Relaxed structures from a DFT study of Cl substituting for Ni at the coincidence interface of NiAl(110) with O-terminated α-quartz SiO2(0001)

They can include metastable forms and reference structures, such as a clean host or a free molecule. Learned potentials proposed many of the starting structures, and made any amorphous part.

A slab (Al92Ni92O96Si40, net moment 1.9 μB), relaxed in r2SCAN with the first 54 atoms held:
320
Lattice="8.5906 0 0 0 20.2483 0 0 0 36.5" pbc="T T F"
Si 1.721 12.199 15.049
O 2.204 10.683 15.067
Si 1.805 7.101 15.336
Si 5.924 9.851 15.316
Si 1.688 17.089 15.341
Si 6.051 14.707 15.378
Si 6.151 19.43 15.353
Si 1.35 2.234 15.541
Si 5.831 4.633 15.468
O 5.475 0.411 16.125
O 1.165 8.38 16.137
O 6.087 8.532 16.229
O 5.422 11.062 16.289
O 6.557 13.489 16.318
O 2.344 15.921 16.283
O 1.01 3.581 16.354
O 2.326 6.003 16.386
O 5.229 15.69 16.383
O 0.728 17.831 16.438
O 6.41 18.176 16.367
O 6.87 3.853 16.504
Al 2.36 9.73 16.47
O 1.416 0.973 16.603
O 4.889 5.296 16.65
O 1.46 12.817 16.575
Al 8.49 4.444 17.481
Al 3.287 5 17.531
Al 5.874 12.322 17.498
Al 5.809 16.915 17.548
Al 3.006 16.685 17.829
Al 0.069 16.781 17.811
Al 0.117 0.612 17.944
Al 2.833 0.674 17.907
Al 5.644 0.659 17.853
Al 0.334 8.46 17.875
Al 0.188 12.48 17.932
Al 2.891 12.56 17.924
Ni 1.487 14.754 17.912
Al 5.774 8.43 17.958
Ni 4.417 14.513 18.017
Ni 7.367 14.653 18.017
Al 5.869 4.613 18.116
Ni 4.17 10.477 18.078
Ni 1.561 18.764 18.133
Ni 7.201 18.951 18.122
Ni 7.101 2.482 18.219
Ni 1.925 3.15 18.195
Ni 1.363 6.28 18.234
Ni 4.206 18.799 18.171
Ni 4.3 2.659 18.31
Ni 7.466 6.517 18.319
Ni 7.521 10.481 18.267
Ni 2.962 8.428 18.371
Ni 1.549 10.507 18.466
O 3.624 18.62 6.502
O 4.515 12.826 6.593
O 8.095 16.011 6.605
O 0.291 10.154 6.721
O 0.012 0.401 6.842
O 4.609 2.861 6.844
O 8.555 5.299 6.849
O 4.351 7.275 6.872
O 5.248 11.882 7.677
O 0.921 4.367 7.763
O 5.012 16.927 7.791
O 0.913 19.731 7.816
O 5.27 1.835 7.903
O 0.964 9.31 7.92
Si 7.526 16.328 8.049
Si 3.849 18.126 8.016
O 5.218 6.634 8.071
Si 4.048 12.877 8.141
Si 8.334 10.344 8.232
O 6.291 17.48 8.169
Si 8.287 0.375 8.428
Si 4.065 2.824 8.365
Si 8.296 5.204 8.44
Si 3.972 7.63 8.403
O 2.625 12.297 8.575
O 6.914 9.778 8.676
O 6.962 14.958 8.74
O 2.579 17.407 8.697
O 2.62 2.283 8.757
O 7.056 4.425 9.071
O 2.668 7.043 9.104
O 4.365 9.043 9.069
O 0.113 11.651 9.104
O 4.422 14.106 9.107
O 8.552 17.049 9.089
O 4.401 19.233 9.07
O 7.014 19.925 9.053
O 0.127 1.605 9.386
O 4.447 3.983 9.425
O 0.092 6.425 9.424
Si 5.735 9.577 9.749
Si 1.528 12.134 9.745
Si 5.808 14.622 9.794
Si 1.382 17.339 9.762
Si 5.695 19.643 9.927
Si 1.564 2.078 9.953
Si 5.846 4.39 10.13
Si 1.427 7.001 10.131
O 5.404 10.955 10.516
O 1.349 13.521 10.527
O 1.288 18.729 10.61
O 5.354 0.798 10.68
O 1.102 8.479 10.689
O 5.475 15.917 10.691
O 1.328 3.465 10.762
O 5.67 5.842 10.814
O 6.239 8.464 10.811
O 2.007 10.989 10.783
O 6.307 13.435 10.777
O 1.712 16.153 10.814
O 2.146 0.963 10.964
O 6.001 18.521 11.055
O 6.157 3.279 11.269
O 1.824 6.003 11.358
Si 1.652 9.672 11.633
Si 5.826 12.117 11.555
Si 1.585 14.742 11.552
Si 6.063 7.134 11.688
Si 5.788 17.08 11.746
Si 1.776 19.818 11.689
Si 5.725 1.828 11.849
Si 1.515 4.527 11.953
O 3.009 9.164 12.334
O 2.971 14.547 12.379
O 7.46 6.897 12.472
O 7.056 11.642 12.47
O 4.523 12.431 12.468
O 0.278 14.752 12.53
O 3.068 19.321 12.514
O 7.148 16.776 12.582
O 4.38 2.01 12.741
O 0.512 10.013 12.721
O 4.485 17.111 12.725
O 0.578 20.119 12.729
O 6.927 1.283 12.768
O 0.123 4.595 12.813
O 4.869 7.345 12.757
O 2.747 4.115 12.927
Si 3.882 13.632 13.338
Si 3.946 8.476 13.43
Si 8.171 15.886 13.444
Si 8.118 11.029 13.494
Si 3.875 18.371 13.532
Si 8.12 0.662 13.641
Si 8.046 5.871 13.561
Si 3.681 3.059 13.719
O 0.821 16.734 14.042
O 4.85 9.608 14.133
O 5.101 14.362 14.114
O 5.176 19.108 14.118
O 0.358 12.254 14.182
O 0.229 1.901 14.436
O 0.663 6.548 14.375
O 4.873 3.827 14.5
O 2.901 13.115 14.5
O 6.824 5.527 14.576
O 3.068 7.731 14.568
O 7.354 10.218 14.66
O 7.587 19.86 14.744
O 2.796 2.309 14.839
O 7.401 15.332 14.755
O 2.925 17.975 14.786
Ni 7.177 16.691 19.72
Ni 4.482 12.614 19.767
Ni 7.214 12.615 19.829
Ni 1.527 16.649 19.848
Ni 4.453 16.678 19.779
Ni 7.222 0.533 19.927
Al 0.121 14.621 19.903
Al 2.965 14.635 19.873
Al 5.852 14.646 19.902
Ni 1.517 0.437 19.987
Ni 4.361 0.493 19.995
Al 0.159 2.54 19.961
Ni 7.341 4.53 20.021
Ni 4.3 4.555 20.017
Al 5.812 6.528 20.04
Al 2.991 6.612 20.007
Ni 7.273 8.547 19.995
Al 5.838 10.589 19.98
Ni 1.553 12.59 20.019
Al 0.065 18.698 19.988
Al 5.8 18.742 19.993
Al 5.796 2.545 20.13
Ni 1.558 4.578 20.139
Ni 4.52 8.581 20.126
Al 2.919 18.689 20.06
Al 2.913 2.478 20.175
Al 0.157 6.57 20.218
Ni 1.478 8.592 20.244
Al 0.077 10.595 20.237
Al 3.061 10.557 20.166
Ni 1.547 14.632 21.888
Ni 7.25 14.646 21.921
Ni 4.412 14.659 21.894
Al 0.079 16.656 21.903
Al 2.97 16.656 21.913
Al 5.834 16.674 21.908
Al 0.083 0.472 22.006
Al 2.94 0.46 22.05
Al 5.826 0.475 22.021
Ni 7.288 2.497 22.024
Al 0.083 12.639 22.015
Al 3.019 12.633 21.994
Al 5.822 12.637 21.954
Ni 1.492 18.682 22.022
Ni 4.4 18.68 22.006
Ni 7.25 18.694 22.012
Ni 1.484 2.499 22.087
Ni 4.386 2.499 22.087
Al 0.102 4.528 22.116
Al 2.966 4.532 22.123
Al 5.831 4.52 22.072
Ni 4.41 6.538 22.055
Ni 7.232 6.526 22.095
Ni 1.589 6.557 22.137
Al 3.001 8.568 22.128
Al 5.866 8.562 22.103
Ni 1.572 10.606 22.131
Ni 4.458 10.597 22.105
Ni 7.205 10.622 22.107
Al 0.077 8.571 22.154
Al 5.823 14.653 23.941
Ni 1.538 16.674 23.949
Ni 4.395 0.475 24.04
Ni 1.565 12.615 24.032
Ni 7.229 12.629 24.041
Al 0.118 14.647 23.956
Al 2.959 14.652 23.952
Ni 4.39 16.685 23.972
Ni 7.254 16.665 23.976
Al 0.095 18.691 24.026
Al 2.955 18.697 24.026
Al 5.821 18.69 24.024
Ni 1.511 0.485 24.069
Ni 7.26 0.46 24.051
Al 0.086 2.51 24.101
Al 2.952 2.5 24.092
Al 5.843 2.493 24.085
Ni 1.529 4.542 24.15
Ni 4.416 4.502 24.136
Al 2.998 6.545 24.146
Al 5.822 6.54 24.138
Al 0.102 6.55 24.126
Ni 4.421 8.569 24.126
Ni 7.263 8.576 24.148
Al 0.1 10.603 24.095
Al 2.989 10.6 24.099
Al 5.838 10.609 24.124
Ni 4.414 12.622 24.082
Ni 7.252 4.53 24.162
Ni 1.541 8.575 24.152
Ni 4.356 14.68 25.919
Ni 7.287 14.662 25.93
Al 0.109 12.632 26
Ni 1.546 14.651 26.021
Al 5.802 16.636 26.016
Al 0.136 16.669 25.973
Al 2.949 16.68 26.031
Ni 4.392 18.678 26.048
Ni 7.253 18.67 26.032
Al 0.092 0.477 26.073
Al 2.966 0.466 26.061
Al 5.824 0.462 26.057
Ni 1.534 2.498 26.1
Ni 4.392 2.497 26.101
Ni 7.258 2.51 26.11
Al 2.968 4.521 26.148
Ni 1.565 6.566 26.124
Ni 7.247 6.557 26.132
Al 2.992 8.584 26.133
Al 5.821 8.585 26.138
Ni 1.538 10.597 26.094
Ni 4.402 10.608 26.084
Ni 7.272 10.608 26.103
Al 2.999 12.63 26.12
Ni 1.532 18.696 26.057
Al 0.11 4.549 26.185
Al 5.821 4.524 26.186
Ni 4.401 6.553 26.204
Al 0.107 8.552 26.179
Al 5.787 12.682 26.179
Ni 7.352 12.593 27.939
Ni 1.489 12.672 27.939
Ni 5.833 14.603 27.897
Ni 7.293 16.718 27.898
Ni 1.561 0.468 27.986
Ni 4.376 0.451 27.98
Ni 7.243 0.461 27.975
Ni 1.474 16.656 28.041
Ni 4.409 16.665 28.002
Ni 1.564 4.473 28.069
Ni 0.116 6.468 28.103
Ni 1.576 8.635 28.084
Ni 4.388 8.662 28.07
Ni 7.245 8.655 28.085
Al 5.842 10.65 28.149
Al 0.013 14.612 28.068
Al 3.057 14.629 28.07
Al 5.817 18.711 28.146
Al 0.103 18.759 28.101
Al 5.815 2.424 28.166
Al 0.109 2.455 28.212
Al 2.973 2.478 28.227
Ni 7.259 4.471 28.154
Ni 4.359 4.566 28.163
Al 5.911 6.644 28.223
Al 0.134 10.659 28.213
Al 2.958 10.681 28.161
Al 2.963 18.671 28.162
Al 2.877 6.578 28.267
Al 0.107 7.997 29.786
Al 5.941 16.056 29.767
Al 0.04 16.663 29.945
Al 5.824 4.523 29.985
Ni 7.229 16.202 31.609

A slab (Al92ClNi91O96Si40, net moment 1.9 μB), relaxed in r2SCAN with the first 54 atoms held:
320
Lattice="8.5906 0 0 0 20.2483 0 0 0 36.5" pbc="T T F"
Si 1.721 12.199 15.049
O 2.204 10.683 15.067
Si 1.805 7.101 15.336
Si 5.924 9.851 15.316
Si 1.688 17.089 15.341
Si 6.051 14.707 15.378
Si 6.151 19.43 15.353
Si 1.35 2.234 15.541
Si 5.831 4.633 15.468
O 5.475 0.411 16.125
O 1.165 8.38 16.137
O 6.087 8.532 16.229
O 5.422 11.062 16.289
O 6.557 13.489 16.318
O 2.344 15.921 16.283
O 1.01 3.581 16.354
O 2.326 6.003 16.386
O 5.229 15.69 16.383
O 0.728 17.831 16.438
O 6.41 18.176 16.367
O 6.87 3.853 16.504
Al 2.36 9.73 16.47
O 1.416 0.973 16.603
O 4.889 5.296 16.65
O 1.46 12.817 16.575
Al 8.49 4.444 17.481
Al 3.287 5 17.531
Al 5.874 12.322 17.498
Al 5.809 16.915 17.548
Al 3.006 16.685 17.829
Al 0.069 16.781 17.811
Al 0.117 0.612 17.944
Al 2.833 0.674 17.907
Al 5.644 0.659 17.853
Al 0.334 8.46 17.875
Al 0.188 12.48 17.932
Al 2.891 12.56 17.924
Ni 1.487 14.754 17.912
Al 5.774 8.43 17.958
Ni 4.417 14.513 18.017
Ni 7.367 14.653 18.017
Al 5.869 4.613 18.116
Ni 4.17 10.477 18.078
Ni 1.561 18.764 18.133
Ni 7.201 18.951 18.122
Ni 7.101 2.482 18.219
Ni 1.925 3.15 18.195
Ni 1.363 6.28 18.234
Ni 4.206 18.799 18.171
Ni 4.3 2.659 18.31
Ni 7.466 6.517 18.319
Ni 7.521 10.481 18.267
Ni 2.962 8.428 18.371
Ni 1.549 10.507 18.466
O 3.619 18.619 6.503
O 4.513 12.818 6.594
O 8.093 16.004 6.606
O 0.29 10.148 6.721
O 0.008 0.394 6.843
O 4.614 2.853 6.846
O 8.557 5.292 6.85
O 4.347 7.269 6.87
O 5.25 11.876 7.677
O 0.922 4.362 7.766
O 5.013 16.924 7.787
O 0.91 19.724 7.816
O 5.272 1.829 7.908
O 0.965 9.303 7.918
Si 7.526 16.323 8.05
Si 3.849 18.122 8.016
O 5.217 6.63 8.068
Si 4.049 12.869 8.143
Si 8.335 10.336 8.232
O 6.292 17.476 8.171
Si 8.287 0.369 8.429
Si 4.066 2.82 8.366
Si 8.296 5.201 8.44
Si 3.971 7.627 8.402
O 2.627 12.287 8.579
O 6.916 9.77 8.678
O 6.96 14.954 8.742
O 2.58 17.402 8.698
O 2.62 2.279 8.757
O 7.056 4.423 9.072
O 2.669 7.039 9.106
O 4.365 9.04 9.066
O 0.115 11.642 9.106
O 4.422 14.098 9.108
O 8.553 17.043 9.089
O 4.403 19.228 9.071
O 7.015 19.92 9.058
O 0.128 1.6 9.385
O 4.447 3.98 9.424
O 0.092 6.423 9.422
Si 5.734 9.573 9.749
Si 1.528 12.127 9.747
Si 5.806 14.618 9.796
Si 1.383 17.334 9.763
Si 5.695 19.638 9.929
Si 1.565 2.074 9.953
Si 5.845 4.386 10.13
Si 1.427 6.998 10.13
O 5.403 10.953 10.512
O 1.346 13.518 10.524
O 1.287 18.724 10.611
O 5.352 0.791 10.683
O 1.102 8.477 10.688
O 5.47 15.912 10.691
O 1.327 3.46 10.763
O 5.669 5.838 10.816
O 6.233 8.461 10.814
O 2.006 10.987 10.79
O 6.307 13.432 10.78
O 1.713 16.149 10.815
O 2.147 0.958 10.962
O 6 18.515 11.057
O 6.157 3.274 11.268
O 1.822 5.999 11.357
Si 1.655 9.666 11.636
Si 5.829 12.111 11.555
Si 1.589 14.736 11.551
Si 6.063 7.13 11.69
Si 5.788 17.074 11.747
Si 1.777 19.813 11.688
Si 5.725 1.824 11.849
Si 1.515 4.524 11.954
O 3.015 9.156 12.329
O 2.978 14.536 12.371
O 7.461 6.893 12.469
O 7.065 11.63 12.459
O 4.532 12.421 12.477
O 0.285 14.746 12.535
O 3.07 19.315 12.513
O 7.151 16.767 12.577
O 4.381 2.007 12.742
O 0.518 10.002 12.729
O 4.487 17.106 12.73
O 0.58 20.117 12.729
O 6.928 1.28 12.767
O 0.124 4.592 12.815
O 4.872 7.338 12.764
O 2.748 4.113 12.926
Si 3.886 13.626 13.338
Si 3.948 8.472 13.431
Si 8.174 15.881 13.443
Si 8.122 11.023 13.493
Si 3.876 18.369 13.533
Si 8.121 0.66 13.641
Si 8.047 5.869 13.562
Si 3.682 3.058 13.72
O 0.822 16.734 14.042
O 4.851 9.607 14.132
O 5.101 14.361 14.114
O 5.176 19.108 14.118
O 0.359 12.251 14.18
O 0.23 1.899 14.435
O 0.664 6.548 14.374
O 4.873 3.826 14.5
O 2.901 13.115 14.499
O 6.825 5.527 14.576
O 3.068 7.731 14.569
O 7.354 10.219 14.66
O 7.588 19.859 14.744
O 2.796 2.309 14.84
O 7.402 15.331 14.755
O 2.925 17.975 14.787
Ni 7.176 16.693 19.72
Ni 4.483 12.611 19.762
Ni 7.214 12.616 19.824
Ni 4.45 16.679 19.788
Ni 7.22 0.533 19.924
Al 0.121 14.623 19.902
Al 2.967 14.636 19.873
Al 5.849 14.646 19.9
Ni 1.529 16.65 19.852
Ni 1.518 0.44 19.985
Ni 4.356 0.495 19.988
Al 0.155 2.542 19.965
Ni 7.336 4.53 20.026
Ni 4.3 4.556 20.021
Al 5.811 6.529 20.04
Al 2.989 6.613 20.008
Ni 7.274 8.546 19.994
Al 5.839 10.588 19.981
Ni 1.553 12.592 20.017
Al 0.064 18.699 19.982
Al 5.796 18.743 19.989
Al 5.796 2.546 20.133
Ni 1.557 4.577 20.142
Ni 4.52 8.581 20.126
Al 2.92 18.688 20.057
Al 2.913 2.482 20.178
Al 0.156 6.569 20.219
Ni 1.477 8.593 20.244
Al 0.075 10.595 20.238
Al 3.062 10.556 20.166
Al 5.821 12.639 21.948
Ni 1.547 14.635 21.89
Ni 7.242 14.646 21.912
Ni 4.417 14.663 21.898
Al 0.064 16.654 21.9
Al 2.976 16.656 21.925
Al 5.837 16.673 21.918
Al 0.078 0.473 21.997
Al 2.944 0.459 22.048
Al 5.82 0.476 22.014
Ni 7.279 2.492 22.041
Al 0.076 12.641 22.008
Al 3.026 12.636 21.987
Ni 1.492 18.674 22.01
Ni 4.397 18.676 22.003
Ni 7.243 18.696 21.989
Ni 1.484 2.494 22.09
Ni 4.386 2.498 22.096
Al 0.1 4.526 22.119
Al 2.965 4.532 22.128
Al 5.828 4.521 22.077
Ni 4.408 6.541 22.052
Ni 7.23 6.526 22.095
Ni 1.587 6.557 22.141
Al 2.998 8.57 22.129
Al 5.867 8.563 22.102
Ni 1.575 10.61 22.127
Ni 4.459 10.598 22.106
Ni 7.203 10.629 22.115
Al 0.077 8.573 22.155
Al 0.096 14.646 23.946
Al 2.98 14.655 23.948
Ni 1.499 16.663 23.927
Ni 1.503 0.492 24.05
Ni 4.404 0.476 24.045
Ni 7.249 0.474 24.044
Ni 1.566 12.624 24.001
Ni 7.216 12.622 24.044
Al 5.831 14.657 23.95
Ni 4.435 16.69 24.008
Ni 7.241 16.668 24.023
Al 0.096 18.692 23.99
Al 2.948 18.701 24.015
Al 5.823 18.697 24.004
Al 0.083 2.52 24.104
Al 2.948 2.502 24.1
Al 5.837 2.495 24.101
Ni 4.414 4.5 24.148
Al 2.998 6.547 24.149
Al 5.817 6.544 24.14
Al 0.1 6.554 24.129
Ni 4.419 8.573 24.123
Ni 7.261 8.576 24.149
Al 0.102 10.603 24.091
Al 2.989 10.606 24.099
Al 5.835 10.606 24.126
Ni 4.43 12.625 24.082
Ni 1.527 4.549 24.153
Ni 7.247 4.537 24.166
Ni 1.542 8.58 24.16
Ni 7.283 14.622 25.94
Al 2.899 16.691 25.915
Ni 7.294 18.72 25.931
Al 2.94 0.468 26.044
Al 0.118 12.629 25.973
Ni 1.541 14.658 25.957
Ni 4.398 14.719 25.951
Al 0.075 16.667 26.035
Ni 1.487 18.707 26.039
Ni 4.394 18.676 26.011
Al 5.821 0.43 26.097
Al 0.093 0.49 26.06
Ni 1.524 2.509 26.102
Ni 4.39 2.483 26.123
Ni 7.249 2.502 26.121
Ni 1.564 6.571 26.129
Ni 7.241 6.563 26.134
Al 2.996 8.593 26.136
Al 5.818 8.594 26.139
Ni 1.537 10.599 26.094
Ni 4.408 10.63 26.091
Ni 7.27 10.62 26.096
Al 2.986 12.636 26.076
Al 2.966 4.525 26.154
Al 5.816 4.528 26.193
Al 0.102 4.553 26.188
Ni 4.399 6.559 26.207
Al 0.104 8.559 26.185
Al 5.772 12.718 26.226
Al 5.91 16.647 26.176
Ni 1.472 12.683 27.915
Ni 7.404 12.675 27.913
Ni 4.2 16.627 27.862
Ni 5.957 18.474 27.927
Ni 1.501 0.444 27.979
Ni 7.275 0.437 28.024
Ni 4.335 0.517 28.009
Al 3.022 14.544 28
Al 0.091 14.73 28.042
Ni 5.869 14.75 27.998
Ni 1.561 16.696 27.951
Ni 1.553 4.485 28.074
Ni 0.114 6.486 28.105
Ni 1.579 8.658 28.087
Ni 4.391 8.687 28.072
Ni 7.24 8.674 28.088
Al 5.862 10.679 28.142
Al 8.57 18.599 28.098
Al 2.995 18.755 28.065
Al 5.829 2.447 28.175
Al 0.096 2.46 28.225
Al 2.937 2.489 28.224
Ni 7.255 4.488 28.16
Ni 4.355 4.574 28.174
Al 5.905 6.661 28.226
Al 0.122 10.683 28.215
Al 2.959 10.709 28.153
Al 2.874 6.593 28.27
Al 5.557 17.004 29.698
Al 5.742 19.89 29.669
Al 0.107 8.02 29.783
Al 2.893 16.627 29.874
Al 5.824 4.553 29.994
Cl 6.631 15.133 30.24

A slab (Al92Ni92O96Si40, net moment 1.9 μB), relaxed in r2SCAN with the first 54 atoms held:
320
Lattice="8.5906 0 0 0 20.2483 0 0 0 36.5" pbc="T T F"
Si 1.721 12.199 15.049
O 2.204 10.683 15.067
Si 1.805 7.101 15.336
Si 5.924 9.851 15.316
Si 1.688 17.089 15.341
Si 6.051 14.707 15.378
Si 6.151 19.43 15.353
Si 1.35 2.234 15.541
Si 5.831 4.633 15.468
O 5.475 0.411 16.125
O 1.165 8.38 16.137
O 6.087 8.532 16.229
O 5.422 11.062 16.289
O 6.557 13.489 16.318
O 2.344 15.921 16.283
O 1.01 3.581 16.354
O 2.326 6.003 16.386
O 5.229 15.69 16.383
O 0.728 17.831 16.438
O 6.41 18.176 16.367
O 6.87 3.853 16.504
Al 2.36 9.73 16.47
O 1.416 0.973 16.603
O 4.889 5.296 16.65
O 1.46 12.817 16.575
Al 8.49 4.444 17.481
Al 3.287 5 17.531
Al 5.874 12.322 17.498
Al 5.809 16.915 17.548
Al 3.006 16.685 17.829
Al 0.069 16.781 17.811
Al 0.117 0.612 17.944
Al 2.833 0.674 17.907
Al 5.644 0.659 17.853
Al 0.334 8.46 17.875
Al 0.188 12.48 17.932
Al 2.891 12.56 17.924
Ni 1.487 14.754 17.912
Al 5.774 8.43 17.958
Ni 4.417 14.513 18.017
Ni 7.367 14.653 18.017
Al 5.869 4.613 18.116
Ni 4.17 10.477 18.078
Ni 1.561 18.764 18.133
Ni 7.201 18.951 18.122
Ni 7.101 2.482 18.219
Ni 1.925 3.15 18.195
Ni 1.363 6.28 18.234
Ni 4.206 18.799 18.171
Ni 4.3 2.659 18.31
Ni 7.466 6.517 18.319
Ni 7.521 10.481 18.267
Ni 2.962 8.428 18.371
Ni 1.549 10.507 18.466
O 3.621 18.618 6.503
O 4.514 12.816 6.594
O 8.094 16.005 6.606
O 0.291 10.148 6.721
O 0.008 0.394 6.843
O 4.614 2.853 6.846
O 8.558 5.291 6.85
O 4.348 7.269 6.87
O 5.252 11.875 7.678
O 0.923 4.362 7.766
O 5.014 16.923 7.788
O 0.911 19.724 7.816
O 5.273 1.829 7.908
O 0.966 9.304 7.918
Si 7.527 16.323 8.05
Si 3.85 18.122 8.016
O 5.218 6.63 8.069
Si 4.051 12.868 8.144
Si 8.336 10.337 8.232
O 6.293 17.475 8.17
Si 8.287 0.369 8.429
Si 4.067 2.819 8.366
Si 8.297 5.2 8.441
Si 3.971 7.627 8.402
O 2.63 12.285 8.58
O 6.917 9.771 8.678
O 6.962 14.954 8.743
O 2.58 17.402 8.698
O 2.621 2.279 8.757
O 7.057 4.423 9.072
O 2.67 7.04 9.106
O 4.365 9.041 9.065
O 0.116 11.643 9.105
O 4.424 14.098 9.108
O 8.554 17.043 9.09
O 4.404 19.227 9.071
O 7.016 19.92 9.058
O 0.129 1.601 9.385
O 4.448 3.98 9.424
O 0.093 6.423 9.422
Si 5.734 9.574 9.749
Si 1.529 12.128 9.748
Si 5.808 14.618 9.796
Si 1.383 17.335 9.763
Si 5.695 19.638 9.929
Si 1.565 2.075 9.953
Si 5.846 4.386 10.131
Si 1.427 6.998 10.13
O 5.403 10.953 10.512
O 1.348 13.52 10.523
O 1.288 18.726 10.61
O 5.352 0.792 10.683
O 1.102 8.477 10.688
O 5.47 15.913 10.69
O 1.328 3.462 10.762
O 5.669 5.838 10.816
O 6.233 8.461 10.814
O 2.005 10.988 10.793
O 6.307 13.432 10.781
O 1.714 16.151 10.816
O 2.147 0.96 10.964
O 6 18.515 11.058
O 6.157 3.275 11.268
O 1.823 6 11.357
Si 1.655 9.666 11.636
Si 5.83 12.111 11.556
Si 1.589 14.737 11.551
Si 6.063 7.13 11.69
Si 5.788 17.074 11.746
Si 1.777 19.814 11.689
Si 5.725 1.824 11.849
Si 1.515 4.524 11.953
O 3.015 9.156 12.329
O 2.978 14.536 12.371
O 7.461 6.893 12.469
O 7.065 11.63 12.459
O 4.532 12.421 12.477
O 0.286 14.746 12.534
O 3.07 19.316 12.513
O 7.15 16.767 12.577
O 4.381 2.007 12.743
O 0.518 10.002 12.73
O 4.487 17.106 12.73
O 0.58 20.116 12.729
O 6.928 1.28 12.767
O 0.124 4.592 12.814
O 4.872 7.338 12.764
O 2.748 4.113 12.926
Si 3.886 13.626 13.338
Si 3.948 8.472 13.431
Si 8.174 15.881 13.443
Si 8.122 11.023 13.493
Si 3.876 18.369 13.533
Si 8.121 0.66 13.641
Si 8.047 5.869 13.561
Si 3.682 3.058 13.72
O 0.822 16.733 14.042
O 4.851 9.607 14.132
O 5.101 14.361 14.114
O 5.176 19.108 14.118
O 0.359 12.251 14.18
O 0.231 1.899 14.434
O 0.664 6.548 14.374
O 4.873 3.827 14.499
O 2.901 13.115 14.499
O 6.825 5.527 14.576
O 3.068 7.731 14.569
O 7.354 10.218 14.66
O 7.588 19.859 14.745
O 2.797 2.309 14.841
O 7.402 15.33 14.754
O 2.925 17.974 14.787
Ni 7.178 16.693 19.723
Ni 4.483 12.614 19.76
Ni 7.213 12.618 19.821
Ni 4.45 16.679 19.787
Ni 7.222 0.531 19.926
Al 0.12 14.626 19.901
Al 2.965 14.638 19.872
Al 5.85 14.649 19.9
Ni 1.527 16.651 19.858
Ni 1.518 0.442 19.986
Ni 4.358 0.493 19.99
Al 0.155 2.541 19.964
Ni 7.338 4.529 20.023
Ni 4.301 4.555 20.019
Al 5.811 6.53 20.039
Al 2.99 6.613 20.008
Ni 7.273 8.547 19.995
Al 5.839 10.589 19.979
Ni 1.551 12.592 20.012
Al 0.066 18.698 19.989
Al 5.797 18.741 19.994
Al 5.797 2.544 20.131
Ni 1.558 4.577 20.14
Ni 4.519 8.584 20.13
Al 2.919 18.688 20.062
Al 2.915 2.482 20.177
Al 0.157 6.569 20.217
Ni 1.478 8.592 20.244
Al 0.075 10.595 20.235
Al 3.061 10.557 20.164
Al 5.824 12.64 21.941
Ni 1.542 14.636 21.887
Ni 4.414 14.662 21.892
Ni 7.247 14.652 21.913
Al 0.074 16.66 21.918
Al 2.967 16.657 21.929
Al 5.836 16.675 21.92
Al 0.079 0.473 21.999
Al 2.948 0.46 22.05
Al 5.821 0.474 22.016
Ni 7.28 2.491 22.039
Al 0.077 12.644 22.001
Al 3.017 12.635 21.979
Ni 1.496 18.681 22.03
Ni 4.394 18.672 22.012
Ni 7.247 18.694 22.003
Ni 1.485 2.497 22.084
Ni 4.39 2.499 22.094
Al 0.101 4.528 22.115
Al 2.966 4.533 22.123
Al 5.831 4.522 22.073
Ni 4.411 6.541 22.055
Ni 7.232 6.526 22.091
Ni 1.587 6.558 22.139
Al 2.999 8.57 22.129
Al 5.868 8.564 22.104
Ni 1.567 10.605 22.124
Ni 4.459 10.599 22.1
Ni 7.208 10.627 22.112
Al 0.076 8.572 22.155
Al 2.95 14.655 23.932
Al 5.834 14.662 23.945
Ni 1.51 0.494 24.043
Ni 4.406 0.488 24.047
Ni 7.249 0.48 24.042
Ni 1.549 12.616 24.001
Ni 4.42 12.62 24.04
Ni 7.231 12.63 24.031
Al 0.104 14.657 23.955
Ni 1.52 16.678 23.979
Ni 4.408 16.689 24
Ni 7.243 16.676 24.02
Al 0.098 18.697 24.016
Al 2.954 18.705 24.041
Al 5.816 18.697 24.017
Al 0.087 2.523 24.099
Al 2.951 2.508 24.093
Al 5.841 2.502 24.102
Ni 4.416 4.51 24.136
Ni 1.53 4.554 24.146
Al 5.822 6.548 24.138
Al 0.101 6.559 24.128
Al 2.999 6.552 24.147
Ni 4.421 8.575 24.126
Al 0.1 10.605 24.095
Al 2.988 10.605 24.091
Al 5.836 10.612 24.119
Ni 7.252 4.541 24.161
Ni 1.541 8.582 24.16
Ni 7.262 8.585 24.153
Ni 7.295 14.646 25.939
Ni 4.349 14.696 25.866
Al 0.111 0.489 26.046
Al 2.939 0.471 26.04
Al 0.108 12.644 25.993
Ni 1.533 14.675 26.008
Al 0.061 16.676 26.048
Al 2.962 16.692 25.998
Ni 4.399 18.701 26.042
Ni 7.279 18.729 25.95
Al 5.829 0.445 26.102
Ni 1.533 2.517 26.095
Ni 4.388 2.493 26.114
Ni 7.265 2.51 26.12
Al 2.971 4.533 26.146
Ni 1.566 6.576 26.128
Ni 7.244 6.569 26.133
Al 2.993 8.596 26.136
Al 5.822 8.601 26.139
Ni 1.541 10.609 26.092
Ni 4.408 10.624 26.082
Ni 7.266 10.636 26.103
Al 2.992 12.634 26.054
Al 5.85 16.651 26.142
Ni 1.502 18.691 26.082
Al 5.82 4.535 26.183
Al 0.108 4.561 26.183
Ni 4.403 6.569 26.205
Al 0.105 8.566 26.185
Al 5.782 12.699 26.159
Ni 1.506 12.664 27.904
Ni 5.691 14.551 27.885
Ni 1.52 0.447 27.981
Ni 4.324 0.527 27.997
Ni 7.325 0.49 27.999
Ni 7.352 12.653 27.959
Al 3.108 14.511 28.002
Ni 4.284 16.634 28.044
Ni 1.562 16.736 27.96
Ni 5.957 18.524 27.999
Ni 1.563 4.501 28.067
Ni 0.116 6.495 28.104
Ni 1.578 8.66 28.089
Ni 4.396 8.692 28.071
Ni 7.236 8.685 28.087
Al 0.172 14.714 28.105
Al 8.559 18.644 28.112
Al 3.045 18.75 28.123
Al 0.12 2.487 28.224
Al 2.943 2.504 28.227
Al 5.829 2.47 28.155
Ni 7.257 4.504 28.154
Ni 4.36 4.587 28.165
Al 5.909 6.669 28.226
Al 0.119 10.684 28.205
Al 2.964 10.701 28.151
Al 5.853 10.699 28.157
Al 2.88 6.603 28.268
Al 6.62 16.489 28.931
Al 5.802 20.085 29.643
Ni 7.123 14.323 29.656
Al 0.098 8.027 29.784
Al 2.855 16.546 29.886
Al 5.825 4.557 29.99
